Relaxed crystal structures

Th2AsON (P3m1), relaxed in r2SCAN:
{"group": "P3m1", "cell": {"a": 4.058, "c": 6.993}, "sites": [["Th", "1a", 0, 0, 0], ["Th", "1b", "1/3", "2/3", 0.4349], ["As", "1c", "2/3", "1/3", 0.7103], ["O", "1a", 0, 0, 0.3457], ["N", "1b", "1/3", "2/3", 0.1005]]}

Ga3SiCN3 (Pm), relaxed in r2SCAN:
{"group": "Pm", "cell": {"a": 5.135, "b": 3.148, "c": 5.533, "beta": 89.81}, "sites": [["Ga", "1a", 0, 0, 0], ["Ga", "1a", 0.4711, 0, 0.6562], ["Ga", "1b", 0.4819, 0.5, 0.1518], ["Si", "1b", 0.9902, 0.5, 0.4797], ["N", "1a", 0.873, 0, 0.6238], ["C", "1a", 0.3745, 0, -0.0126], ["N", "1b", 0.3302, 0.5, 0.4871], ["N", "1b", 0.8693, 0.5, 0.1853]]}

SiC4N4H10 (P21), relaxed in r2SCAN:
{"group": "P2_1", "cell": {"a": 6.193, "b": 10.775, "c": 6.405, "beta": 104.99}, "sites": [["Si", "2a", 0.0997, 0.0005, 0.2022], ["C", "2a", 0.0423, 0.3536, 0.7635], ["C", "2a", 0.0621, 0.6415, 0.7717], ["C", "2a", 0.2148, 0.0016, 0.9625], ["C", "2a", 0.4731, 0.9151, 0.5472], ["N", "2a", 0.3459, 0.0055, 0.4335], ["N", "2a", 0.3552, 0.4641, 0.3106], ["N", "2a", 0.3786, 0.5882, 0.339], ["N", "2a", 0.445, 0.1142, 0.5094], ["H", "2a", 0.0364, 0.2254, 0.2275], ["H", "2a", 0.0631, 0.7725, 0.2356], ["H", "2a", 0.0957, 0.353, 0.6138], ["H", "2a", 0.0774, -0.002, 0.8163], ["H", "2a", 0.1162, 0.6399, 0.6225], ["H", "2a", 0.1907, 0.3445, 0.8988], ["H", "2a", 0.2098, 0.646, 0.9087], ["H", "2a", 0.3222, 0.9212, 0.963], ["H", "2a", 0.3125, 0.0852, -0.0431], ["H", "2a", 0.4411, 0.8171, 0.5236]]}

SiC4N4H10 (C2/c), relaxed in r2SCAN:
{"group": "I2/a", "cell": {"a": 9.799, "b": 6.074, "c": 10.029, "beta": 86.84}, "sites": [["Si", "4e", 0.25, 0.3831, 0], ["N", "8f", 0.1155, 0.2336, -0.0587], ["C", "8f", 0.063, 0.0526, 0.0269], ["H", "8f", 0.137, 0.1765, -0.153], ["H", "8f", 0.1404, -0.0748, 0.039], ["H", "8f", 0.0363, 0.1194, 0.1263], ["N", "8f", 0.1845, 0.532, 0.1362], ["C", "8f", 0.2699, 0.6634, 0.2122], ["H", "8f", 0.089, 0.5949, 0.1271], ["H", "8f", 0.3763, 0.6132, 0.2066]]}
